Relaxed point defects in Nd4MgIr (F-43m)

Each is one defect in a periodic cell, named by the atoms that it adds and removes. Nearby atoms may have rearranged, and its site needn't be the most stable one. Unless it was free, the lattice is the bulk crystal's, which may come from another functional.

One Nd vacancy (Ir8Mg8Nd31), relaxed in PBEsol:
47
Lattice="6.9846 0 6.9846 0 -6.9846 -6.9846 27.9385 0 0" pbc="T T T"
Nd 15.313 -5.634 -5.63
Ir 12.444 -5.481 -5.456
Mg 4.609 -4.613 -4.611
Nd 20.943 -6.983 -4.352
Nd 7.016 -6.977 -4.335
Nd 24.445 -6.109 -3.51
Nd 21.804 -3.514 -3.47
Nd 27.133 -3.499 -3.485
Nd 10.524 -6.129 -3.429
Mg 2.406 -4.59 -2.395
Mg 16.344 -4.607 -2.378
Mg 4.609 -2.374 -2.372
Ir 8.393 -5.399 -1.586
Ir 22.482 -5.481 -1.504
Ir 12.444 -1.529 -1.503
Nd 15.313 -1.355 -1.351
Nd 5.597 -5.645 -1.34
Nd 19.607 -5.648 -1.336
Nd 10.524 -3.556 -0.856
Nd 24.445 -3.474 -0.876
Nd 25.293 -6.979 -0.006
Nd 30.513 -6.966 -0.019
Nd 13.965 -4.371 0.005
Nd 27.955 -4.319 0.008
Nd 7.016 -2.65 -0.008
Nd 20.943 -2.633 -0.001
Nd 9.645 -0.016 0.016
Nd 17.464 -3.502 0.868
Nd 31.477 -3.431 0.859
Nd 8.377 -5.692 1.287
Nd 26.541 -1.32 1.32
Nd 12.632 -1.352 1.352
Ir 33.433 -5.434 1.52
Ir 15.504 -1.502 1.502
Ir 29.339 -1.583 1.583
Mg 25.547 -4.596 2.387
Mg 9.386 -2.394 2.394
Mg 23.336 -2.378 2.378
Nd 31.477 -0.859 3.431
Nd 14.828 -3.469 3.469
Nd 20.111 -3.489 3.489
Nd 17.464 -0.868 3.502
Nd 27.955 -0.008 4.319
Nd 13.965 -0.005 4.371
Mg 25.547 -2.387 4.596
Ir 33.433 -1.52 5.434
Nd 8.377 -1.287 5.692
